Relaxed structures from a DFT study of Ta(NMe2)5 adsorbed on TiN(111), with a full layer of O in the places of the next N

They can include metastable forms and reference structures, such as a clean host or a free molecule. Learned potentials proposed many of the starting structures, and made any amorphous part.

A slab (C10H30N62O38TaTi76), relaxed in r2SCAN+rVV10 with the first 76 atoms held:
217
Lattice="13.0203 0 0 -6.5102 11.2759 0 0 0 33" pbc="T T F"
O 1.713 0.198 5
O 6.853 0.791 5
O 11.992 1.385 5
O 4.112 1.978 5
O 9.251 2.572 5
O 1.371 3.165 5
O 6.51 3.759 5
O -1.371 4.352 5
O 3.769 4.946 5
O 8.909 5.539 5
O 1.028 6.133 5
O 6.168 6.726 5
O -1.713 7.319 5
O 3.426 7.913 5
O -4.454 8.506 5
O 0.685 9.1 5
O 5.825 9.693 5
O -2.056 10.287 5
O 3.084 10.88 5
Ti 3.426 0.396 5.95
Ti 8.566 0.989 5.95
Ti 0.685 1.583 5.95
Ti 5.825 2.176 5.95
Ti 10.964 2.769 5.95
Ti 3.084 3.363 5.95
Ti 8.223 3.957 5.95
Ti 0.343 4.55 5.95
Ti 5.482 5.143 5.95
Ti -2.398 5.737 5.95
Ti 2.741 6.33 5.95
Ti 7.881 6.924 5.95
Ti 0 7.517 5.95
Ti 5.14 8.111 5.95
Ti -2.741 8.704 5.95
Ti 2.398 9.298 5.95
Ti -5.482 9.891 5.95
Ti -0.343 10.485 5.95
Ti 4.797 11.078 5.95
N 0 0 7.17
N 5.14 0.594 7.17
N 10.279 1.187 7.17
N 2.398 1.78 7.17
N 7.538 2.374 7.17
N -0.343 2.967 7.17
N 4.797 3.561 7.17
N 9.937 4.154 7.17
N 2.056 4.748 7.17
N 7.195 5.341 7.17
N -0.685 5.935 7.17
N 4.454 6.528 7.17
N -3.426 7.122 7.17
N 1.713 7.715 7.17
N 6.853 8.309 7.17
N -1.028 8.902 7.17
N 4.112 9.495 7.17
N -3.769 10.089 7.17
N 1.371 10.682 7.17
Ti 1.713 0.198 8.389
Ti 6.853 0.791 8.389
Ti 11.992 1.385 8.389
Ti 4.112 1.978 8.389
Ti 9.251 2.572 8.389
Ti 1.371 3.165 8.389
Ti 6.51 3.759 8.389
Ti -1.371 4.352 8.389
Ti 3.769 4.946 8.389
Ti 8.909 5.539 8.389
Ti 1.028 6.133 8.389
Ti 6.168 6.726 8.389
Ti -1.713 7.319 8.389
Ti 3.426 7.913 8.389
Ti -4.454 8.506 8.389
Ti 0.685 9.1 8.389
Ti 5.825 9.693 8.389
Ti -2.056 10.287 8.389
Ti 3.084 10.88 8.389
N 3.416 0.399 9.61
N 8.549 0.984 9.597
N 0.686 1.581 9.608
N 5.823 2.175 9.607
N 10.972 2.768 9.611
N 3.079 3.355 9.613
N 8.228 3.954 9.611
N 0.344 4.54 9.609
N 5.478 5.138 9.61
N -2.398 5.734 9.607
N 2.748 6.348 9.597
N 7.879 6.927 9.612
N -0.001 7.511 9.612
N 5.141 8.111 9.606
N -2.73 8.69 9.598
N 2.406 9.3 9.612
N -5.486 9.899 9.612
N -0.348 10.49 9.612
N 4.805 11.084 9.61
Ti 5.106 0.601 10.824
Ti 10.237 1.183 10.783
Ti 7.53 2.369 10.817
Ti 4.784 3.547 10.832
Ti 9.95 4.149 10.828
Ti 2.074 4.785 10.78
Ti 7.192 5.338 10.796
Ti -0.679 5.907 10.818
Ti 4.46 6.536 10.815
Ti -3.418 7.111 10.816
Ti 1.711 7.722 10.82
Ti 6.851 8.326 10.829
Ti -1.019 8.902 10.814
Ti 4.137 9.515 10.821
Ti -3.745 10.053 10.781
Ti 1.366 10.675 10.818
Ti 0.013 0.04 10.878
Ti 2.357 1.775 10.877
Ti -0.315 2.932 10.869
N 1.744 0.154 12.016
N 11.938 1.375 12.011
N 1.396 3.215 12.01
N -4.445 8.508 12.05
N 6.846 0.789 12.059
N 4.113 1.976 12.056
N 9.247 2.558 12.053
N 6.508 3.759 12.06
N -1.373 4.355 12.052
N 3.763 4.952 12.055
N 8.911 5.534 12.059
N 1.04 6.133 12.054
N 6.17 6.72 12.056
N -1.709 7.311 12.06
N 3.43 7.917 12.06
N 0.686 9.098 12.064
N 5.825 9.691 12.054
N -2.062 10.277 12.053
N 3.079 10.886 12.057
Ti 3.388 0.396 13.219
Ti 10.993 2.734 13.204
Ti 3.047 3.348 13.218
Ti 0.367 4.518 13.202
Ti -5.474 9.926 13.213
Ti 4.823 11.107 13.22
Ti 8.608 0.995 13.334
Ti 5.8 2.166 13.321
Ti 8.234 3.953 13.291
Ti 5.484 5.129 13.304
Ti -2.374 5.711 13.342
Ti 2.733 6.291 13.332
Ti 7.877 6.92 13.289
Ti -0.006 7.514 13.297
Ti 5.148 8.132 13.307
Ti -2.767 8.731 13.317
Ti 2.413 9.29 13.303
Ti -0.336 10.487 13.29
O 5.137 0.586 14.231
O 7.532 2.364 14.229
O 4.8 3.558 14.231
O 9.939 4.151 14.226
O 2.053 4.74 14.247
O 7.196 5.339 14.232
O -0.683 5.93 14.23
O 4.455 6.53 14.23
O -3.42 7.117 14.228
O 1.718 7.709 14.232
O 6.858 8.295 14.212
O -1.038 8.902 14.235
O 4.116 9.492 14.236
O -3.78 10.089 14.249
O 1.373 10.685 14.233
O 10.288 1.187 14.25
O -0.341 2.962 14.324
O 2.421 1.788 14.397
O 6.506 11.258 14.404
Ti 0.69 1.587 14.921
H 5.888 9.416 16.144
H 4.298 1.506 16.197
H -2.222 10.382 16.207
H -5.393 9.514 16.379
H 0.24 4.06 16.455
H -1.529 2.765 16.604
H 11.565 1.003 16.751
H 1.888 3.549 16.796
N 0.432 1.984 16.896
C 6.677 9.376 16.897
C -1.034 1.937 17.121
C 0.846 3.396 17.078
C 3.893 1.484 17.211
H -3.353 9.482 17.219
C -2.708 10.359 17.184
N 3.043 0.313 17.394
H 3.339 2.409 17.361
H 6.667 8.378 17.353
H 4.368 10.295 17.785
H 4.734 1.463 17.918
N 6.459 10.418 17.891
H -1.934 10.256 17.956
H 0.707 3.692 18.121
H 11.763 2.027 18.193
Ta 1.369 0.367 18.407
C 5.167 10.284 18.535
H 5.096 9.336 19.083
H 4.981 11.103 19.232
H 2.72 3.045 19.251
H 7.216 8.685 19.486
N 1.152 1.752 19.817
H -4.135 8.219 19.836
N -4.494 10.298 19.762
C 2.05 2.856 20.089
C -4.923 8.952 20.064
H 3.562 0.355 20.3
H 1.498 3.784 20.287
H -2.538 9.92 20.471
C -3.348 10.654 20.581
H -0.287 0.566 20.798
C 0.311 1.463 20.963
H 2.668 2.646 20.975
H 7.856 8.841 21.132
H -0.376 2.295 21.168
H -3.61 10.69 21.649
H 0.916 1.292 21.864

A slab (C10H30N62O38TaTi76), relaxed in r2SCAN+rVV10 with the first 76 atoms held:
217
Lattice="13.0203 0 0 -6.5102 11.2759 0 0 0 33" pbc="T T F"
O 1.713 0.198 5
O 6.853 0.791 5
O 11.992 1.385 5
O 4.112 1.978 5
O 9.251 2.572 5
O 1.371 3.165 5
O 6.51 3.759 5
O -1.371 4.352 5
O 3.769 4.946 5
O 8.909 5.539 5
O 1.028 6.133 5
O 6.168 6.726 5
O -1.713 7.319 5
O 3.426 7.913 5
O -4.454 8.506 5
O 0.685 9.1 5
O 5.825 9.693 5
O -2.056 10.287 5
O 3.084 10.88 5
Ti 3.426 0.396 5.95
Ti 8.566 0.989 5.95
Ti 0.685 1.583 5.95
Ti 5.825 2.176 5.95
Ti 10.964 2.769 5.95
Ti 3.084 3.363 5.95
Ti 8.223 3.957 5.95
Ti 0.343 4.55 5.95
Ti 5.482 5.143 5.95
Ti -2.398 5.737 5.95
Ti 2.741 6.33 5.95
Ti 7.881 6.924 5.95
Ti 0 7.517 5.95
Ti 5.14 8.111 5.95
Ti -2.741 8.704 5.95
Ti 2.398 9.298 5.95
Ti -5.482 9.891 5.95
Ti -0.343 10.485 5.95
Ti 4.797 11.078 5.95
N 0 0 7.17
N 5.14 0.594 7.17
N 10.279 1.187 7.17
N 2.398 1.78 7.17
N 7.538 2.374 7.17
N -0.343 2.967 7.17
N 4.797 3.561 7.17
N 9.937 4.154 7.17
N 2.056 4.748 7.17
N 7.195 5.341 7.17
N -0.685 5.935 7.17
N 4.454 6.528 7.17
N -3.426 7.122 7.17
N 1.713 7.715 7.17
N 6.853 8.309 7.17
N -1.028 8.902 7.17
N 4.112 9.495 7.17
N -3.769 10.089 7.17
N 1.371 10.682 7.17
Ti 1.713 0.198 8.389
Ti 6.853 0.791 8.389
Ti 11.992 1.385 8.389
Ti 4.112 1.978 8.389
Ti 9.251 2.572 8.389
Ti 1.371 3.165 8.389
Ti 6.51 3.759 8.389
Ti -1.371 4.352 8.389
Ti 3.769 4.946 8.389
Ti 8.909 5.539 8.389
Ti 1.028 6.133 8.389
Ti 6.168 6.726 8.389
Ti -1.713 7.319 8.389
Ti 3.426 7.913 8.389
Ti -4.454 8.506 8.389
Ti 0.685 9.1 8.389
Ti 5.825 9.693 8.389
Ti -2.056 10.287 8.389
Ti 3.084 10.88 8.389
N 3.426 0.388 9.61
N 8.568 0.99 9.607
N 0.696 1.568 9.597
N 5.833 2.177 9.611
N 10.96 2.777 9.612
N 3.08 3.369 9.611
N 8.232 3.963 9.61
N 0.333 4.554 9.61
N 5.465 5.14 9.598
N -2.397 5.735 9.608
N 2.74 6.331 9.608
N 7.889 6.924 9.612
N -0.003 7.509 9.613
N 5.144 8.109 9.612
N -2.74 8.694 9.61
N 2.395 9.292 9.611
N -5.482 9.887 9.607
N -0.335 10.501 9.597
N 4.795 11.082 9.612
Ti 5.137 0.598 10.815
Ti 10.277 1.203 10.832
Ti 2.409 1.781 10.81
Ti 7.562 2.393 10.819
Ti -0.319 2.93 10.779
Ti 4.795 3.554 10.814
Ti 2.025 4.757 10.823
Ti 7.154 5.338 10.784
Ti 4.447 6.526 10.818
Ti 1.701 7.701 10.834
Ti 6.867 8.303 10.833
Ti -1.009 8.939 10.78
Ti 4.11 9.495 10.799
Ti -3.764 10.063 10.819
Ti 1.377 10.69 10.816
Ti -6.503 11.264 10.816
Ti 9.952 4.193 10.877
Ti -0.727 5.931 10.875
Ti -3.399 7.085 10.871
N 11.999 1.386 12.049
N 1.369 3.156 12.047
N -1.339 4.307 12.014
N 8.855 5.531 12.012
N -1.687 7.368 12.011
N 1.718 0.188 12.058
N 6.857 0.794 12.056
N 4.112 1.976 12.06
N 9.253 2.568 12.055
N 6.505 3.765 12.054
N 3.762 4.945 12.059
N 1.032 6.131 12.057
N 6.166 6.713 12.056
N 3.426 7.912 12.063
N -4.456 8.508 12.055
N 0.68 9.105 12.056
N 5.827 9.69 12.062
N -2.044 10.287 12.053
N 3.086 10.877 12.061
Ti 10.975 2.804 13.221
Ti 8.25 3.987 13.211
Ti 0.306 4.55 13.21
Ti 7.912 6.888 13.213
Ti -0.037 7.501 13.218
Ti -2.718 8.669 13.204
Ti 3.421 0.39 13.298
Ti 8.582 1.011 13.317
Ti 0.667 1.604 13.296
Ti 5.837 2.168 13.294
Ti 3.091 3.366 13.295
Ti 5.527 5.15 13.328
Ti 2.714 6.321 13.338
Ti 5.15 8.108 13.293
Ti 2.402 9.287 13.303
Ti -5.46 9.864 13.343
Ti -0.349 10.446 13.328
Ti 4.795 11.076 13.293
O 0.008 0 14.231
O 5.144 0.589 14.229
O 10.283 1.187 14.234
O 2.391 1.781 14.231
O 7.534 2.366 14.22
O -0.344 2.966 14.231
O 4.801 3.56 14.231
O 2.058 4.739 14.229
O 4.449 6.518 14.231
O 1.716 7.714 14.23
O 6.857 8.305 14.229
O -1.03 8.897 14.245
O 4.112 9.494 14.235
O -3.765 10.086 14.23
O 1.369 10.687 14.23
O 7.207 5.336 14.258
O -3.412 7.114 14.336
O 9.926 4.134 14.398
O -0.664 5.923 14.398
Ti -2.392 5.731 14.931
H 0.841 3.572 16.142
H -0.609 1.719 16.215
H 9.364 2.667 16.331
H 7.791 3.455 16.348
H -1.825 8.063 16.356
H -4.056 7.598 16.71
H 8.363 5.935 16.779
H 0.406 5.1 16.874
N -2.534 6.121 16.923
C 8.524 2.933 16.971
C 0.438 4.024 17.049
H -0.579 6.982 16.984
C -1.622 7.279 17.095
C -0.913 2.024 17.218
C 9.111 6.621 17.179
H 8.052 2.013 17.339
N -0.89 3.483 17.321
H 11.105 1.63 17.391
H 1.135 3.812 17.873
H -0.234 1.573 17.953
N 8.941 3.785 18.076
H -1.767 7.713 18.088
H 8.941 6.732 18.26
H 7.054 4.656 18.386
Ta -2.245 4.309 18.463
C 7.834 4.126 18.945
H 0.237 5.906 18.91
H 9.214 1.725 19.335
H 7.385 3.223 19.377
H 8.158 4.768 19.766
N -1.683 5.694 19.766
C -0.332 6.226 19.784
H -0.329 7.323 19.797
H 10.629 0.823 19.882
N 10.83 2.927 19.945
C 10.026 1.725 20.057
H 0.207 5.882 20.678
H -0.486 1.991 20.777
C -1.121 2.876 20.926
H -0.483 3.757 20.864
H 9.625 5.584 20.981
C -2.408 6.046 20.967
H -2.539 7.133 21.045
H 9.598 1.632 21.066
H -1.522 2.813 21.949
H -1.871 5.708 21.865

A slab (C10H30N62O38TaTi76), relaxed in r2SCAN+rVV10 with the first 76 atoms held:
217
Lattice="13.0203 0 0 -6.5102 11.2759 0 0 0 33" pbc="T T F"
O 1.713 0.198 5
O 6.853 0.791 5
O 11.992 1.385 5
O 4.112 1.978 5
O 9.251 2.572 5
O 1.371 3.165 5
O 6.51 3.759 5
O -1.371 4.352 5
O 3.769 4.946 5
O 8.909 5.539 5
O 1.028 6.133 5
O 6.168 6.726 5
O -1.713 7.319 5
O 3.426 7.913 5
O -4.454 8.506 5
O 0.685 9.1 5
O 5.825 9.693 5
O -2.056 10.287 5
O 3.084 10.88 5
Ti 3.426 0.396 5.95
Ti 8.566 0.989 5.95
Ti 0.685 1.583 5.95
Ti 5.825 2.176 5.95
Ti 10.964 2.769 5.95
Ti 3.084 3.363 5.95
Ti 8.223 3.957 5.95
Ti 0.343 4.55 5.95
Ti 5.482 5.143 5.95
Ti -2.398 5.737 5.95
Ti 2.741 6.33 5.95
Ti 7.881 6.924 5.95
Ti 0 7.517 5.95
Ti 5.14 8.111 5.95
Ti -2.741 8.704 5.95
Ti 2.398 9.298 5.95
Ti -5.482 9.891 5.95
Ti -0.343 10.485 5.95
Ti 4.797 11.078 5.95
N 0 0 7.17
N 5.14 0.594 7.17
N 10.279 1.187 7.17
N 2.398 1.78 7.17
N 7.538 2.374 7.17
N -0.343 2.967 7.17
N 4.797 3.561 7.17
N 9.937 4.154 7.17
N 2.056 4.748 7.17
N 7.195 5.341 7.17
N -0.685 5.935 7.17
N 4.454 6.528 7.17
N -3.426 7.122 7.17
N 1.713 7.715 7.17
N 6.853 8.309 7.17
N -1.028 8.902 7.17
N 4.112 9.495 7.17
N -3.769 10.089 7.17
N 1.371 10.682 7.17
Ti 1.713 0.198 8.389
Ti 6.853 0.791 8.389
Ti 11.992 1.385 8.389
Ti 4.112 1.978 8.389
Ti 9.251 2.572 8.389
Ti 1.371 3.165 8.389
Ti 6.51 3.759 8.389
Ti -1.371 4.352 8.389
Ti 3.769 4.946 8.389
Ti 8.909 5.539 8.389
Ti 1.028 6.133 8.389
Ti 6.168 6.726 8.389
Ti -1.713 7.319 8.389
Ti 3.426 7.913 8.389
Ti -4.454 8.506 8.389
Ti 0.685 9.1 8.389
Ti 5.825 9.693 8.389
Ti -2.056 10.287 8.389
Ti 3.084 10.88 8.389
N 3.418 0.399 9.609
N 8.547 0.986 9.598
N 0.685 1.584 9.605
N 5.823 2.176 9.607
N 10.972 2.77 9.611
N 3.079 3.355 9.612
N 8.229 3.955 9.613
N 0.343 4.54 9.61
N 5.479 5.139 9.612
N -2.397 5.733 9.608
N 2.748 6.348 9.599
N 7.88 6.928 9.612
N -0.001 7.509 9.613
N 5.142 8.112 9.607
N -2.728 8.687 9.597
N 2.405 9.3 9.611
N -5.486 9.897 9.61
N -0.348 10.49 9.612
N 4.805 11.085 9.608
Ti 5.108 0.603 10.825
Ti 10.235 1.187 10.779
Ti 7.526 2.372 10.816
Ti 4.782 3.548 10.834
Ti 9.953 4.149 10.837
Ti 2.073 4.786 10.78
Ti 7.195 5.341 10.798
Ti -0.678 5.904 10.826
Ti 4.461 6.538 10.816
Ti -3.417 7.11 10.818
Ti 1.709 7.726 10.816
Ti 6.851 8.326 10.833
Ti -1.019 8.901 10.816
Ti 4.135 9.516 10.822
Ti -3.741 10.049 10.775
Ti 1.366 10.676 10.815
Ti 0.017 0.042 10.866
Ti 2.355 1.773 10.872
Ti -0.315 2.932 10.878
N 1.754 0.146 11.995
N 11.931 1.384 12.001
N 1.391 3.211 12.012
N 6.844 0.791 12.06
N 4.115 1.974 12.055
N 9.252 2.563 12.057
N 6.509 3.758 12.062
N -1.371 4.351 12.062
N 3.762 4.949 12.051
N 8.909 5.537 12.064
N 1.035 6.13 12.054
N 6.169 6.727 12.062
N -1.709 7.31 12.063
N 3.433 7.921 12.061
N -4.444 8.51 12.053
N 0.687 9.099 12.066
N 5.828 9.693 12.053
N -2.059 10.276 12.053
N 3.079 10.889 12.053
Ti 3.39 0.395 13.208
Ti 11.005 2.739 13.23
Ti 3.038 3.335 13.201
Ti 0.358 4.501 13.219
Ti -5.475 9.947 13.215
Ti 4.842 11.121 13.203
Ti 8.609 0.996 13.321
Ti 5.797 2.166 13.335
Ti 8.233 3.957 13.297
Ti 5.481 5.133 13.295
Ti -2.375 5.713 13.337
Ti 2.733 6.296 13.308
Ti 7.877 6.925 13.296
Ti -0.004 7.51 13.3
Ti 5.153 8.139 13.334
Ti -2.767 8.729 13.319
Ti 2.415 9.293 13.302
Ti -0.335 10.487 13.296
O 5.134 0.587 14.237
O 10.286 1.185 14.242
O 7.53 2.365 14.231
O 4.795 3.559 14.228
O 9.937 4.148 14.233
O 2.05 4.748 14.233
O 7.193 5.341 14.235
O -0.679 5.931 14.239
O 4.452 6.533 14.231
O -3.42 7.12 14.234
O 1.719 7.711 14.233
O 6.859 8.318 14.227
O -1.036 8.901 14.236
O 4.121 9.508 14.233
O -3.777 10.094 14.249
O 1.373 10.687 14.234
O 0.037 0.076 14.28
O 2.4 1.752 14.394
O -0.336 2.949 14.421
Ti 0.715 1.607 15.088
H 3.027 4.107 15.938
H 11.232 0.447 16.191
H 3.233 0.616 16.238
H 0.796 4.879 16.315
H 6.093 9.966 16.279
H -5.201 10.095 16.602
H -2.933 10.243 16.735
H 3.644 2.709 16.8
C 2.917 3.523 16.847
N 0.209 0.616 16.91
H 11.594 2.001 16.935
N 1.531 3.006 16.942
C 6.836 10.42 16.937
C 11.787 0.927 16.999
H -0.424 3.852 17.041
C 3.628 0.012 17.055
C 0.62 4.155 17.114
H 4.682 0.283 17.189
H 3.142 4.16 17.707
H 11.387 0.56 17.95
H 6.666 10.046 17.957
H 0.795 4.659 18.076
N 2.879 0.222 18.291
Ta 1.52 1.595 18.43
H 4.519 1.996 19.033
H -1.075 3.03 18.972
H -3.414 9.621 19.221
C -3.143 10.672 19.378
H -2.05 10.733 19.434
H 4.483 3.681 19.557
N 0.085 1.454 19.769
H 11.024 1.806 19.85
C -1.05 2.358 19.831
N 2.648 2.638 19.769
C 4.103 2.675 19.775
H -3.546 11.007 20.333
H 2.462 4.607 20.52
H -1.005 2.976 20.738
H 4.49 2.392 20.765
H 1.066 3.561 20.809
C 2.153 3.578 20.757
H -5.514 11.193 20.878
C 0.199 0.654 20.971
H 12.287 0.106 21.154
H 2.552 3.35 21.756
H 0.406 1.279 21.85

A slab (C10H30N62O38TaTi76), relaxed in r2SCAN+rVV10 with the first 76 atoms held:
217
Lattice="13.0203 0 0 -6.5102 11.2759 0 0 0 33" pbc="T T F"
O 1.713 0.198 5
O 6.853 0.791 5
O 11.992 1.385 5
O 4.112 1.978 5
O 9.251 2.572 5
O 1.371 3.165 5
O 6.51 3.759 5
O -1.371 4.352 5
O 3.769 4.946 5
O 8.909 5.539 5
O 1.028 6.133 5
O 6.168 6.726 5
O -1.713 7.319 5
O 3.426 7.913 5
O -4.454 8.506 5
O 0.685 9.1 5
O 5.825 9.693 5
O -2.056 10.287 5
O 3.084 10.88 5
Ti 3.426 0.396 5.95
Ti 8.566 0.989 5.95
Ti 0.685 1.583 5.95
Ti 5.825 2.176 5.95
Ti 10.964 2.769 5.95
Ti 3.084 3.363 5.95
Ti 8.223 3.957 5.95
Ti 0.343 4.55 5.95
Ti 5.482 5.143 5.95
Ti -2.398 5.737 5.95
Ti 2.741 6.33 5.95
Ti 7.881 6.924 5.95
Ti 0 7.517 5.95
Ti 5.14 8.111 5.95
Ti -2.741 8.704 5.95
Ti 2.398 9.298 5.95
Ti -5.482 9.891 5.95
Ti -0.343 10.485 5.95
Ti 4.797 11.078 5.95
N 0 0 7.17
N 5.14 0.594 7.17
N 10.279 1.187 7.17
N 2.398 1.78 7.17
N 7.538 2.374 7.17
N -0.343 2.967 7.17
N 4.797 3.561 7.17
N 9.937 4.154 7.17
N 2.056 4.748 7.17
N 7.195 5.341 7.17
N -0.685 5.935 7.17
N 4.454 6.528 7.17
N -3.426 7.122 7.17
N 1.713 7.715 7.17
N 6.853 8.309 7.17
N -1.028 8.902 7.17
N 4.112 9.495 7.17
N -3.769 10.089 7.17
N 1.371 10.682 7.17
Ti 1.713 0.198 8.389
Ti 6.853 0.791 8.389
Ti 11.992 1.385 8.389
Ti 4.112 1.978 8.389
Ti 9.251 2.572 8.389
Ti 1.371 3.165 8.389
Ti 6.51 3.759 8.389
Ti -1.371 4.352 8.389
Ti 3.769 4.946 8.389
Ti 8.909 5.539 8.389
Ti 1.028 6.133 8.389
Ti 6.168 6.726 8.389
Ti -1.713 7.319 8.389
Ti 3.426 7.913 8.389
Ti -4.454 8.506 8.389
Ti 0.685 9.1 8.389
Ti 5.825 9.693 8.389
Ti -2.056 10.287 8.389
Ti 3.084 10.88 8.389
N 3.427 0.396 9.607
N 8.566 0.989 9.608
N 0.684 1.582 9.608
N 5.825 2.175 9.606
N 10.965 2.768 9.607
N 3.083 3.361 9.607
N 8.224 3.955 9.606
N 0.343 4.549 9.607
N 5.483 5.143 9.606
N -2.398 5.736 9.607
N 2.74 6.329 9.607
N 7.881 6.923 9.605
N 0.001 7.516 9.607
N 5.139 8.11 9.606
N -2.74 8.704 9.607
N 2.399 9.297 9.608
N -5.482 9.89 9.607
N -0.343 10.483 9.607
N 4.797 11.077 9.607
Ti 5.141 0.592 10.813
Ti 10.28 1.185 10.815
Ti 2.397 1.777 10.815
Ti 7.537 2.373 10.816
Ti -0.344 2.968 10.816
Ti 4.797 3.56 10.813
Ti 9.938 4.152 10.814
Ti 2.057 4.746 10.815
Ti 7.197 5.34 10.813
Ti -0.685 5.934 10.816
Ti 4.452 6.527 10.812
Ti -3.427 7.122 10.813
Ti 1.713 7.714 10.815
Ti 6.852 8.306 10.813
Ti -1.027 8.899 10.815
Ti 4.112 9.495 10.816
Ti -3.769 10.089 10.814
Ti 1.371 10.682 10.815
Ti -6.51 11.274 10.814
N 1.714 0.197 12.056
N 6.854 0.789 12.057
N 11.993 1.382 12.058
N 4.112 1.976 12.055
N 9.253 2.569 12.056
N 1.371 3.163 12.057
N 6.511 3.755 12.054
N -1.369 4.348 12.057
N 3.768 4.942 12.054
N 8.909 5.537 12.053
N 1.027 6.13 12.058
N 6.168 6.724 12.052
N -1.711 7.318 12.056
N 3.426 7.91 12.055
N -4.453 8.504 12.053
N 0.686 9.098 12.058
N 5.824 9.692 12.055
N -2.054 10.286 12.055
N 3.084 10.879 12.057
Ti 3.43 0.389 13.299
Ti 8.57 0.985 13.296
Ti 0.689 1.575 13.297
Ti 5.829 2.172 13.295
Ti 10.967 2.768 13.302
Ti 3.088 3.36 13.299
Ti 8.228 3.954 13.292
Ti 0.345 4.546 13.3
Ti 5.486 5.138 13.278
Ti -2.393 5.731 13.282
Ti 2.747 6.326 13.293
Ti 7.885 6.92 13.296
Ti 0.004 7.512 13.302
Ti 5.144 8.105 13.29
Ti -2.736 8.699 13.292
Ti 2.402 9.294 13.297
Ti -5.478 9.886 13.282
Ti -0.338 10.481 13.297
Ti 4.802 11.073 13.3
O 5.14 0.592 14.228
O 10.281 1.184 14.23
O 2.4 1.777 14.229
O 7.537 2.375 14.232
O -0.342 2.963 14.23
O 4.796 3.556 14.224
O 9.936 4.15 14.229
O 2.058 4.744 14.23
O 7.2 5.341 14.226
O -0.686 5.933 14.231
O 4.455 6.523 14.228
O -3.429 7.124 14.228
O 1.716 7.712 14.231
O 6.849 8.298 14.226
O -1.029 8.899 14.23
O 4.112 9.492 14.228
O -3.764 10.087 14.224
O 1.371 10.68 14.23
O 6.509 11.271 14.232
H 6.381 3.934 16.335
H -5.452 9.807 16.336
H -3.102 5.959 16.425
H 4.024 7.756 16.423
H 5.324 5.349 16.48
H -4.409 8.379 16.459
H 5.4 8.822 16.748
H 8.549 4.891 16.762
C 5.747 4.506 17.027
C -4.819 9.22 17.017
C 9.372 5.436 17.22
C 4.576 8.282 17.213
H 4.926 3.836 17.324
H -3.99 9.88 17.316
H 10.071 4.712 17.665
H 3.881 9.013 17.652
H 3.454 6.003 17.882
H -2.529 7.722 17.868
H 7.733 3.236 18.22
N 6.498 4.957 18.173
N 8.888 6.376 18.213
N 5.06 7.351 18.213
N 7.449 8.769 18.162
H 6.212 10.488 18.207
C 3.954 6.541 18.699
Ta 6.974 6.863 18.709
C -3.027 7.19 18.691
C 7.084 3.835 18.876
C 6.862 9.891 18.864
H -2.269 6.555 19.169
H 3.198 7.181 19.175
H -5.373 10.564 19.238
H 6.298 3.165 19.252
H 4.295 5.806 19.43
H -3.367 7.93 19.416
H 7.683 4.169 19.725
H 6.264 9.558 19.714
N 6.978 6.868 20.689
H 8.864 5.959 20.886
H 5.092 7.775 20.888
C 8.058 6.347 21.508
C 5.9 7.391 21.509
H 7.699 5.535 22.156
H 5.491 6.609 22.163
H 8.469 7.131 22.158
H 6.259 8.206 22.152
